Relaxed surfaces of CuPdTe4 (P2/m)

Miller indices refer to the conventional cell with roughly a = 5.1 Å, b = 4.1 Å, c = 7.2 Å, beta = 92.1°. A slab's termination, or an adsorbate's site, needn't be the most stable one. Unless it was free, the lattice is the bulk crystal's, which may come from another functional.

A (100) slab (2 Cu, 2 Pd and 8 Te atoms), relaxed in RPBE:
12
Lattice="4.0962 0 0 0 7.2771 0 0 0 22.2917" pbc="T T F"
Te 2.048 1.326 7.17
Te 0 4.882 7.286
Cu 0 0.003 8.408
Pd 2.048 3.627 8.608
Te 0 2.22 9.946
Te 2.048 5.947 9.98
Te 2.048 1.55 12.312
Te 0 5.277 12.345
Pd 2.048 3.869 13.684
Cu 0 0.216 13.884
Te 0 2.615 15.006
Te 2.048 6.171 15.121

A (100) slab with C added as an adsorbate (1 C, 4 Cu, 4 Pd and 16 Te atoms), relaxed in RPBE with the first 12 atoms held:
25
Lattice="-8.1925 0 0 -4.0962 -7.2771 0 0 0 22.2917" pbc="T T F"
Te -10.241 -5.951 5.92
Te -6.144 -5.951 5.92
Te -8.192 -2.396 6.036
Te -4.096 -2.396 6.036
Cu -8.192 -7.274 7.158
Cu -4.096 -7.274 7.158
Pd -10.241 -3.65 7.358
Pd -6.144 -3.65 7.358
Te -8.192 -5.057 8.696
Te -4.096 -5.057 8.696
Te -6.144 -1.33 8.73
Te -2.048 -1.33 8.73
Te -10.257 -5.878 10.994
Te -6.128 -5.878 10.994
Te -8.192 -2.225 11.058
Te -4.096 -2.198 11.207
Cu -8.192 -7.172 12.399
Cu -4.096 -7.102 12.397
Pd -6.159 -3.59 12.487
Pd -2.033 -3.59 12.487
Te -8.192 -4.966 13.703
Te -4.096 -4.832 13.78
C -8.192 -0.931 14
Te -6.305 -1.608 14.387
Te -1.888 -1.608 14.387
